Relaxed structures from a DFT study of N on Si's site in SiGe (F-43m)

They can include metastable forms and reference structures, such as a clean host or a free molecule. Learned potentials proposed many of the starting structures, and made any amorphous part.

A periodic cell (Ge108NSi107, net moment 1 μB), relaxed in HSE06:
216
Lattice="-0.0001 0 -16.6403 16.6402 0 0.0001 0 -16.6402 0" pbc="T T T"
Ge 5.544 -16.638 -16.637
Ge 2.776 -13.87 -16.637
Ge 16.638 -5.544 -16.637
Ge 13.87 -2.776 -16.637
Si 1.398 -15.316 -15.316
Si 6.933 -15.253 -15.253
Si 12.491 -15.26 -15.26
Si 4.161 -12.481 -15.253
Si 9.709 -12.483 -15.256
Si 15.26 -12.491 -15.26
Si 1.387 -9.707 -15.256
Si 6.931 -9.705 -15.256
Si 12.483 -9.709 -15.256
Si 4.154 -6.923 -15.26
Si 9.705 -6.931 -15.256
Si 15.253 -6.933 -15.253
Si 6.922 -4.154 -15.26
Si 12.481 -4.161 -15.253
Si 1.375 -4.098 -15.316
Si 4.098 -1.375 -15.316
Si 9.707 -1.387 -15.256
Si 15.316 -1.398 -15.316
Ge 2.776 -16.638 -13.87
Ge 0.006 -13.909 -13.909
Ge 5.548 -13.866 -13.866
Ge 11.099 -13.872 -13.871
Ge 2.772 -11.095 -13.869
Ge 8.321 -11.093 -13.869
Ge 13.872 -11.099 -13.871
Ge 0.001 -8.318 -13.869
Ge 5.542 -8.315 -13.871
Ge 11.093 -8.321 -13.869
Ge 2.768 -5.504 -13.909
Ge 8.315 -5.542 -13.871
Ge 13.866 -5.548 -13.866
Ge 5.504 -2.768 -13.909
Ge 11.095 -2.772 -13.869
Ge 16.638 -2.776 -13.87
Ge 8.318 -0.001 -13.869
Ge 13.909 -0.006 -13.909
Si 4.161 -15.253 -12.48
Si 9.709 -15.257 -12.482
Si 15.26 -15.26 -12.491
Si 1.387 -12.504 -12.503
Si 6.934 -12.48 -12.479
Si 12.482 -12.482 -12.482
Si 4.157 -9.705 -12.482
Si 9.707 -9.707 -12.481
Si 15.257 -9.709 -12.482
Si 1.387 -6.91 -12.503
Si 6.931 -6.931 -12.482
Si 12.48 -6.934 -12.479
Si 4.154 -4.154 -12.491
Si 9.705 -4.157 -12.482
Si 15.253 -4.161 -12.48
Si 1.387 -1.387 -12.487
Si 6.91 -1.387 -12.503
Si 12.504 -1.387 -12.503
Ge 2.772 -13.869 -11.095
Ge 8.321 -13.869 -11.093
Ge 13.872 -13.872 -11.099
Ge 0.004 -11.104 -11.104
Ge 5.544 -11.093 -11.093
Ge 11.095 -11.095 -11.094
Ge 2.77 -8.309 -11.104
Ge 8.319 -8.319 -11.094
Ge 13.869 -8.321 -11.093
Ge 0.001 -5.544 -11.095
Ge 5.542 -5.542 -11.099
Ge 11.093 -5.544 -11.093
Ge 2.771 -2.771 -11.096
Ge 8.309 -2.77 -11.104
Ge 13.869 -2.772 -11.095
Ge 0.002 -0.002 -11.096
Ge 5.544 -0.001 -11.095
Ge 11.104 -0.004 -11.104
Si 1.387 -15.256 -9.707
Si 6.931 -15.257 -9.705
Si 12.483 -15.257 -9.709
Si 4.157 -12.483 -9.705
Si 9.707 -12.481 -9.707
Si 15.257 -12.483 -9.708
Si 1.387 -9.707 -9.707
Si 6.933 -9.707 -9.707
Si 12.481 -9.707 -9.707
Si 4.157 -6.931 -9.709
Si 9.707 -6.933 -9.707
Si 15.257 -6.931 -9.705
Si 1.387 -4.158 -9.707
Si 6.931 -4.157 -9.709
Si 12.483 -4.157 -9.705
Si 4.158 -1.387 -9.707
Si 9.707 -1.387 -9.707
Si 15.256 -1.387 -9.707
Ge 0.001 -13.869 -8.318
Ge 5.542 -13.872 -8.314
Ge 11.093 -13.869 -8.321
Ge 2.77 -11.104 -8.309
Ge 8.319 -11.095 -8.319
Ge 13.869 -11.093 -8.32
Ge 0.004 -8.309 -8.309
Ge 5.545 -8.321 -8.321
Ge 11.095 -8.319 -8.319
Ge 2.772 -5.544 -8.318
Ge 8.321 -5.544 -8.321
Ge 13.872 -5.542 -8.314
Ge 0.002 -2.771 -8.317
Ge 5.544 -2.772 -8.318
Ge 11.104 -2.77 -8.309
Ge 2.771 -0.002 -8.317
Ge 8.309 -0.004 -8.309
Ge 13.869 -0.001 -8.318
Si 4.154 -15.26 -6.922
Si 9.705 -15.257 -6.931
Si 15.253 -15.253 -6.933
Si 1.387 -12.504 -6.91
Si 6.932 -12.482 -6.931
Si 12.48 -12.48 -6.934
Si 4.157 -9.709 -6.931
Si 9.707 -9.707 -6.932
Si 15.257 -9.705 -6.931
Si 1.387 -6.91 -6.91
Si 6.934 -6.934 -6.934
Si 12.482 -6.931 -6.931
Si 4.161 -4.161 -6.933
Si 9.709 -4.157 -6.931
Si 15.26 -4.154 -6.922
Si 1.387 -1.387 -6.927
Si 6.91 -1.387 -6.91
Si 12.504 -1.387 -6.91
Ge 16.638 -16.638 -5.544
Ge 2.768 -13.909 -5.504
Ge 8.315 -13.872 -5.542
Ge 13.866 -13.866 -5.547
Ge 0.001 -11.095 -5.544
Ge 5.542 -11.099 -5.542
Ge 11.093 -11.093 -5.544
Ge 2.772 -8.318 -5.544
Ge 8.321 -8.321 -5.544
Ge 13.872 -8.315 -5.542
Ge 0.006 -5.504 -5.504
Ge 5.548 -5.548 -5.547
Ge 11.099 -5.542 -5.542
Ge 2.776 -2.776 -5.544
Ge 8.318 -2.772 -5.544
Ge 13.91 -2.768 -5.504
Ge 5.504 -0.006 -5.504
Ge 11.095 -0.001 -5.544
Si 6.923 -15.26 -4.154
Si 12.481 -15.253 -4.161
Si 4.154 -12.491 -4.154
Si 9.705 -12.483 -4.157
Si 15.253 -12.481 -4.161
Si 1.387 -9.707 -4.158
Si 6.931 -9.709 -4.157
Si 12.483 -9.705 -4.157
Si 4.161 -6.933 -4.161
Si 9.709 -6.931 -4.157
Si 15.26 -6.923 -4.154
Si 6.933 -4.161 -4.161
Si 12.491 -4.154 -4.154
Si 9.707 -1.387 -4.157
Si 1.375 -15.316 -4.097
Si 1.398 -4.097 -4.097
Si 4.098 -1.398 -4.097
Si 15.316 -1.375 -4.097
Ge 13.87 -16.638 -2.776
Ge 5.504 -13.909 -2.768
Ge 11.096 -13.869 -2.772
Ge 16.638 -13.87 -2.776
Ge 2.772 -11.096 -2.771
Ge 8.309 -11.104 -2.769
Ge 13.869 -11.095 -2.772
Ge 0.002 -8.317 -2.771
Ge 5.545 -8.318 -2.772
Ge 11.104 -8.309 -2.769
Ge 2.776 -5.544 -2.776
Ge 8.318 -5.544 -2.772
Ge 13.91 -5.504 -2.768
Ge 5.544 -2.776 -2.776
Ge 11.097 -2.771 -2.771
Ge 8.317 -0.002 -2.771
Ge 0.163 -2.611 -2.611
Ge 2.611 -0.163 -2.61
Si 4.098 -15.316 -1.375
Si 9.707 -15.256 -1.386
Si 15.316 -15.316 -1.398
Si 1.387 -12.487 -1.387
Si 6.91 -12.504 -1.387
Si 12.504 -12.504 -1.386
Si 4.158 -9.707 -1.386
Si 9.707 -9.707 -1.386
Si 15.256 -9.707 -1.386
Si 1.387 -6.927 -1.387
Si 6.91 -6.91 -1.386
Si 12.504 -6.91 -1.387
Si 9.707 -4.158 -1.386
Si 4.098 -4.098 -1.398
Si 15.316 -4.098 -1.375
N 1.387 -1.387 -1.386
Si 6.927 -1.387 -1.386
Si 12.487 -1.387 -1.386
Ge 2.611 -2.611 -0.162
Ge 0.163 -0.163 -0.162
Ge 8.318 -13.869 -0.001
Ge 13.91 -13.909 -0.005
Ge 0.002 -11.096 -0.002
Ge 5.545 -11.095 -0.001
Ge 11.105 -11.104 -0.004
Ge 2.772 -8.317 -0.002
Ge 8.309 -8.309 -0.004
Ge 13.869 -8.318 -0.001
Ge 5.504 -5.504 -0.005
Ge 11.096 -5.544 -0.001
Ge 8.317 -2.771 -0.002
Ge 11.097 -0.002 -0.002

A periodic cell (Ge108NSi107, charge -1), relaxed in HSE06:
216
Lattice="-0.0001 0 -16.6403 16.6402 0 0.0001 0 -16.6402 0" pbc="T T T"
Ge 5.576 -16.611 -16.612
Ge 8.338 -13.858 -16.636
Ge 2.802 -13.837 -16.612
Ge 5.555 -11.075 -16.636
Si 1.363 -4.044 -15.366
Si 15.369 -1.41 -15.366
Si 12.506 -15.266 -15.267
Si 9.726 -12.476 -15.252
Si 15.268 -12.495 -15.262
Si 1.389 -9.697 -15.257
Si 6.938 -9.687 -15.252
Si 12.49 -9.705 -15.261
Si 4.147 -6.907 -15.267
Si 9.708 -6.923 -15.261
Si 15.264 -6.911 -15.275
Si 6.918 -4.146 -15.262
Si 12.503 -4.149 -15.275
Si 9.716 -1.384 -15.257
Si 1.43 -15.234 -15.235
Si 6.963 -15.235 -15.235
Si 4.178 -12.45 -15.235
Si 4.178 -1.343 -15.235
Ge 8.338 -16.636 -13.858
Ge 0.015 -13.864 -13.864
Ge 5.558 -13.855 -13.856
Ge 11.116 -13.873 -13.873
Ge 2.777 -11.075 -13.858
Ge 8.327 -11.087 -13.869
Ge 13.875 -11.101 -13.88
Ge -0.001 -8.304 -13.881
Ge 5.54 -8.297 -13.873
Ge 11.093 -8.32 -13.877
Ge 2.756 -5.468 -13.944
Ge 8.312 -5.538 -13.88
Ge 13.87 -5.544 -13.877
Ge 0.003 -2.77 -13.867
Ge 5.549 -2.758 -13.865
Ge 11.109 -2.774 -13.881
Ge 13.946 -0.017 -13.944
Ge 2.802 -16.611 -13.837
Si 9.726 -15.251 -12.476
Si 15.268 -15.261 -12.495
Si 4.178 -15.235 -12.45
Si 1.398 -12.477 -12.477
Si 6.942 -12.471 -12.471
Si 12.491 -12.482 -12.482
Si 4.162 -9.687 -12.476
Si 9.711 -9.703 -12.481
Si 15.261 -9.707 -12.493
Si 1.389 -6.89 -12.522
Si 6.931 -6.922 -12.482
Si 12.481 -6.932 -12.492
Si 9.706 -4.152 -12.493
Si 15.255 -4.158 -12.486
Si 4.152 -4.146 -12.495
Si 1.396 -1.377 -12.484
Si 6.936 -1.375 -12.477
Si 12.524 -1.384 -12.522
Ge 5.555 -16.636 -11.075
Ge 2.777 -13.858 -11.075
Ge 8.326 -13.869 -11.087
Ge 13.875 -13.88 -11.101
Ge 0.002 -11.097 -11.098
Ge 5.545 -11.087 -11.087
Ge 11.096 -11.097 -11.097
Ge 2.766 -8.294 -11.108
Ge 8.316 -8.317 -11.097
Ge 13.865 -8.326 -11.107
Ge 0.001 -5.542 -11.099
Ge 5.533 -5.538 -11.101
Ge 11.087 -5.548 -11.107
Ge 2.772 -2.768 -11.092
Ge 8.316 -2.771 -11.098
Ge 13.871 -2.772 -11.099
Ge 0.005 -0.001 -11.092
Ge 11.119 -0.007 -11.108
Si 1.389 -15.256 -9.698
Si 6.938 -15.251 -9.688
Si 12.49 -15.261 -9.705
Si 4.162 -12.476 -9.688
Si 9.711 -12.481 -9.703
Si 15.261 -12.493 -9.707
Si 1.388 -9.713 -9.713
Si 6.932 -9.703 -9.703
Si 12.482 -9.711 -9.711
Si 4.153 -6.923 -9.705
Si 9.703 -6.932 -9.711
Si 15.252 -6.941 -9.721
Si 1.384 -4.156 -9.705
Si 6.92 -4.152 -9.708
Si 12.472 -4.161 -9.721
Si 4.157 -1.384 -9.698
Si 9.7 -1.385 -9.713
Si 15.257 -1.389 -9.705
Ge -0.001 -13.881 -8.304
Ge 5.54 -13.873 -8.298
Ge 11.093 -13.877 -8.32
Ge 2.766 -11.107 -8.294
Ge 8.316 -11.097 -8.317
Ge 13.865 -11.107 -8.326
Ge 5.536 -8.32 -8.32
Ge 11.088 -8.325 -8.325
Ge 16.636 -8.333 -8.333
Ge 13.858 -5.555 -8.338
Ge 2.766 -5.543 -8.312
Ge 8.306 -5.548 -8.327
Ge 5.533 -2.774 -8.304
Ge 11.08 -2.777 -8.333
Ge 16.637 -2.776 -8.311
Ge 2.764 -0.009 -8.305
Ge 8.306 -0.007 -8.295
Ge 13.87 -0.007 -8.312
Si 4.147 -15.266 -6.907
Si 9.708 -15.261 -6.923
Si 15.264 -15.275 -6.911
Si 1.389 -12.521 -6.89
Si 6.931 -12.482 -6.922
Si 12.481 -12.492 -6.933
Si 4.153 -9.705 -6.923
Si 9.703 -9.711 -6.932
Si 15.252 -9.721 -6.941
Si 1.372 -6.945 -6.946
Si 6.921 -6.932 -6.933
Si 12.474 -6.939 -6.94
Si 9.693 -4.161 -6.941
Si 15.237 -4.176 -6.945
Si 4.138 -4.149 -6.911
Si 1.38 -1.393 -6.91
Si 6.892 -1.384 -6.89
Si 12.468 -1.401 -6.945
Ge 13.859 -8.338 -5.555
Ge 11.075 -5.555 -5.555
Ge 16.625 -5.566 -5.566
Ge 13.847 -2.788 -5.566
Ge 2.756 -13.943 -5.468
Ge 8.312 -13.88 -5.538
Ge 13.87 -13.877 -5.544
Ge 0.001 -11.099 -5.542
Ge 5.534 -11.101 -5.539
Ge 11.087 -11.107 -5.548
Ge 2.766 -8.311 -5.543
Ge 8.306 -8.326 -5.548
Ge 5.536 -5.544 -5.544
Ge 2.725 -2.802 -5.503
Ge 8.314 -2.772 -5.542
Ge 5.47 -0.017 -5.468
Ge 11.102 -0.007 -5.543
Ge 16.611 -0.048 -5.503
Si 9.706 -12.493 -4.152
Si 15.255 -12.486 -4.159
Si 1.384 -9.705 -4.156
Si 6.92 -9.707 -4.152
Si 12.472 -9.721 -4.161
Si 9.693 -6.941 -4.161
Si 15.237 -6.945 -4.176
Si 6.928 -4.159 -4.159
Si 12.468 -4.176 -4.176
Si 9.709 -1.389 -4.156
Si 6.918 -15.261 -4.146
Si 12.503 -15.275 -4.15
Si 4.152 -12.495 -4.146
Si 4.138 -6.911 -4.15
Si 1.266 -4.143 -4.143
Si 15.271 -1.507 -4.143
Si 1.363 -15.366 -4.044
Si 4.047 -1.41 -4.044
Ge 0.003 -13.867 -2.77
Ge 5.549 -13.864 -2.758
Ge 11.11 -13.881 -2.774
Ge 2.772 -11.092 -2.768
Ge 8.316 -11.097 -2.771
Ge 13.871 -11.099 -2.772
Ge 5.533 -8.304 -2.774
Ge 11.08 -8.333 -2.777
Ge 16.637 -8.31 -2.777
Ge 13.847 -5.566 -2.788
Ge 2.725 -5.503 -2.803
Ge 8.314 -5.542 -2.773
Ge 5.546 -2.77 -2.77
Ge 11.103 -2.776 -2.777
Ge 8.321 -0.001 -2.768
Ge 13.91 -0.048 -2.803
Ge 0.117 -2.656 -2.656
Ge 2.679 -0.094 -2.462
Si 15.271 -4.142 -1.507
Si 15.369 -15.366 -1.41
Si 9.716 -15.256 -1.384
Si 1.396 -12.484 -1.377
Si 6.937 -12.477 -1.375
Si 12.524 -12.521 -1.385
Si 4.157 -9.697 -1.384
Si 9.701 -9.713 -1.385
Si 15.257 -9.705 -1.389
Si 1.38 -6.91 -1.393
Si 6.892 -6.89 -1.385
Si 12.468 -6.945 -1.401
Si 9.709 -4.156 -1.389
Si 4.048 -4.044 -1.41
Si 6.93 -1.377 -1.377
Si 12.503 -1.393 -1.393
Si 4.179 -15.234 -1.343
N 1.888 -0.885 -0.885
Ge 2.678 -2.462 -0.095
Ge 0.311 -0.094 -0.095
Ge 13.946 -13.943 -0.017
Ge 0.005 -11.092 -0.001
Ge 11.119 -11.107 -0.008
Ge 2.764 -8.304 -0.009
Ge 8.306 -8.294 -0.008
Ge 13.87 -8.311 -0.008
Ge 5.47 -5.468 -0.017
Ge 11.102 -5.543 -0.008
Ge 16.611 -5.503 -0.048
Ge 8.321 -2.768 -0.001
Ge 13.91 -2.802 -0.048
Ge 11.109 -0.009 -0.009

A periodic cell (Ge108NSi107, charge +1), relaxed in HSE06:
216
Lattice="-0.0001 0 -16.6403 16.6402 0 0.0001 0 -16.6402 0" pbc="T T T"
Ge 5.557 -16.635 -16.635
Ge 2.779 -13.856 -16.635
Ge 16.635 -5.557 -16.635
Ge 13.857 -2.779 -16.635
Si 1.42 -15.314 -15.314
Si 12.489 -15.26 -15.261
Si 9.709 -12.481 -15.256
Si 15.26 -12.489 -15.261
Si 1.387 -9.707 -15.255
Si 6.932 -9.704 -15.256
Si 12.481 -9.709 -15.256
Si 4.153 -6.925 -15.261
Si 9.704 -6.932 -15.256
Si 6.925 -4.153 -15.261
Si 1.354 -4.1 -15.314
Si 4.1 -1.354 -15.314
Si 9.707 -1.387 -15.255
Si 15.314 -1.42 -15.314
Si 6.939 -15.248 -15.248
Si 4.166 -12.475 -15.248
Si 15.248 -6.939 -15.248
Si 12.475 -4.166 -15.248
Ge 2.779 -16.635 -13.857
Ge 0 -13.913 -13.913
Ge 5.55 -13.864 -13.864
Ge 11.099 -13.87 -13.87
Ge 2.772 -11.093 -13.868
Ge 8.322 -11.092 -13.869
Ge 13.87 -11.099 -13.87
Ge 0.001 -8.32 -13.868
Ge 5.543 -8.315 -13.87
Ge 11.092 -8.321 -13.869
Ge 2.774 -5.501 -13.913
Ge 8.315 -5.543 -13.871
Ge 13.864 -5.55 -13.864
Ge 5.501 -2.773 -13.913
Ge 11.094 -2.772 -13.868
Ge 16.635 -2.779 -13.857
Ge 8.32 -0.001 -13.868
Ge 13.913 0 -13.913
Si 9.709 -15.256 -12.482
Si 15.26 -15.26 -12.489
Si 4.166 -15.248 -12.475
Si 1.389 -12.507 -12.507
Si 6.936 -12.478 -12.478
Si 12.482 -12.481 -12.482
Si 4.158 -9.704 -12.482
Si 9.707 -9.707 -12.48
Si 15.256 -9.709 -12.482
Si 1.384 -6.906 -12.507
Si 6.932 -6.932 -12.482
Si 12.478 -6.936 -12.478
Si 4.153 -4.153 -12.489
Si 9.704 -4.157 -12.482
Si 15.248 -4.166 -12.475
Si 1.387 -1.387 -12.481
Si 6.906 -1.384 -12.507
Si 12.507 -1.389 -12.507
Ge 2.772 -13.868 -11.094
Ge 8.322 -13.868 -11.092
Ge 13.87 -13.87 -11.099
Ge 0.003 -11.106 -11.107
Ge 5.545 -11.092 -11.092
Ge 11.094 -11.094 -11.094
Ge 2.77 -8.307 -11.107
Ge 8.319 -8.319 -11.094
Ge 13.869 -8.321 -11.092
Ge 0.001 -5.545 -11.094
Ge 5.543 -5.543 -11.099
Ge 11.092 -5.545 -11.092
Ge 2.772 -2.772 -11.094
Ge 8.307 -2.77 -11.107
Ge 13.868 -2.772 -11.094
Ge 0.001 -0.001 -11.094
Ge 5.545 -0.001 -11.094
Ge 11.106 -0.003 -11.107
Si 1.387 -15.255 -9.707
Si 6.932 -15.256 -9.704
Si 12.481 -15.256 -9.709
Si 4.157 -12.481 -9.704
Si 9.707 -12.48 -9.707
Si 15.256 -12.481 -9.709
Si 1.387 -9.707 -9.707
Si 6.933 -9.707 -9.707
Si 12.48 -9.707 -9.707
Si 4.157 -6.932 -9.709
Si 9.707 -6.933 -9.707
Si 15.256 -6.932 -9.704
Si 1.387 -4.159 -9.707
Si 6.932 -4.157 -9.709
Si 12.481 -4.157 -9.704
Si 4.159 -1.387 -9.707
Si 9.707 -1.387 -9.707
Si 15.255 -1.387 -9.707
Ge 0.001 -13.868 -8.32
Ge 5.543 -13.87 -8.315
Ge 11.092 -13.868 -8.322
Ge 2.77 -11.106 -8.307
Ge 8.32 -11.094 -8.32
Ge 13.868 -11.092 -8.322
Ge 0.003 -8.307 -8.307
Ge 5.545 -8.321 -8.322
Ge 11.094 -8.319 -8.32
Ge 2.772 -5.545 -8.32
Ge 8.322 -5.545 -8.322
Ge 13.87 -5.543 -8.315
Ge 0.002 -2.772 -8.32
Ge 5.545 -2.772 -8.32
Ge 11.107 -2.77 -8.307
Ge 2.772 -0.001 -8.32
Ge 8.307 -0.003 -8.307
Ge 13.868 -0.001 -8.32
Si 4.153 -15.26 -6.925
Si 9.704 -15.256 -6.932
Si 15.248 -15.248 -6.939
Si 1.384 -12.507 -6.906
Si 6.932 -12.481 -6.932
Si 12.478 -12.478 -6.936
Si 4.158 -9.709 -6.932
Si 9.707 -9.707 -6.933
Si 15.256 -9.704 -6.932
Si 1.389 -6.906 -6.907
Si 6.936 -6.936 -6.936
Si 12.482 -6.932 -6.932
Si 4.166 -4.166 -6.939
Si 9.709 -4.157 -6.932
Si 15.26 -4.153 -6.925
Si 1.387 -1.387 -6.932
Si 6.906 -1.389 -6.906
Si 12.507 -1.384 -6.906
Ge 16.635 -16.635 -5.557
Ge 2.779 -2.779 -5.557
Ge 2.774 -13.913 -5.501
Ge 8.315 -13.87 -5.543
Ge 13.864 -13.864 -5.55
Ge 0.001 -11.093 -5.546
Ge 5.543 -11.099 -5.543
Ge 11.092 -11.092 -5.545
Ge 2.772 -8.32 -5.546
Ge 8.322 -8.321 -5.545
Ge 13.87 -8.315 -5.543
Ge 0 -5.501 -5.501
Ge 5.55 -5.55 -5.55
Ge 11.099 -5.543 -5.543
Ge 8.32 -2.772 -5.546
Ge 13.913 -2.773 -5.501
Ge 5.501 0 -5.501
Ge 11.093 -0.001 -5.546
Si 6.925 -15.26 -4.153
Si 12.475 -15.248 -4.166
Si 4.153 -12.489 -4.153
Si 9.704 -12.481 -4.158
Si 15.248 -12.475 -4.166
Si 1.387 -9.707 -4.159
Si 6.932 -9.709 -4.158
Si 12.481 -9.704 -4.158
Si 4.166 -6.939 -4.166
Si 9.709 -6.932 -4.158
Si 15.26 -6.925 -4.153
Si 6.939 -4.166 -4.166
Si 12.489 -4.153 -4.153
Si 9.707 -1.387 -4.159
Si 1.354 -15.314 -4.1
Si 1.419 -4.1 -4.1
Si 4.1 -1.42 -4.1
Si 15.314 -1.354 -4.1
Ge 13.856 -16.635 -2.779
Ge 5.501 -13.913 -2.774
Ge 11.094 -13.868 -2.772
Ge 16.635 -13.856 -2.779
Ge 2.772 -11.094 -2.772
Ge 8.307 -11.106 -2.77
Ge 13.868 -11.093 -2.772
Ge 0.002 -8.32 -2.772
Ge 5.546 -8.32 -2.772
Ge 11.107 -8.307 -2.77
Ge 2.779 -5.557 -2.779
Ge 8.32 -5.545 -2.772
Ge 13.913 -5.501 -2.774
Ge 5.557 -2.779 -2.779
Ge 11.094 -2.772 -2.772
Ge 8.32 -0.001 -2.772
Ge 0.166 -2.608 -2.608
Ge 2.608 -0.165 -2.608
Si 4.1 -15.314 -1.354
Si 9.707 -15.255 -1.387
Si 15.314 -15.314 -1.42
Si 1.387 -12.481 -1.387
Si 6.906 -12.507 -1.384
Si 12.507 -12.507 -1.389
Si 4.159 -9.707 -1.387
Si 9.707 -9.707 -1.387
Si 15.255 -9.707 -1.387
Si 1.387 -6.932 -1.387
Si 6.907 -6.906 -1.389
Si 12.507 -6.906 -1.384
Si 9.707 -4.159 -1.387
Si 4.1 -4.1 -1.419
Si 15.314 -4.1 -1.354
N 1.387 -1.387 -1.386
Si 6.932 -1.387 -1.387
Si 12.481 -1.387 -1.387
Ge 2.608 -2.608 -0.165
Ge 0.165 -0.165 -0.165
Ge 8.32 -13.868 -0.001
Ge 13.913 -13.913 0
Ge 0.002 -11.094 -0.002
Ge 5.546 -11.093 -0.001
Ge 11.107 -11.106 -0.003
Ge 2.772 -8.32 -0.002
Ge 8.307 -8.307 -0.003
Ge 13.868 -8.32 -0.001
Ge 5.501 -5.501 0
Ge 11.094 -5.545 -0.001
Ge 8.32 -2.772 -0.002
Ge 11.094 -0.001 -0.002
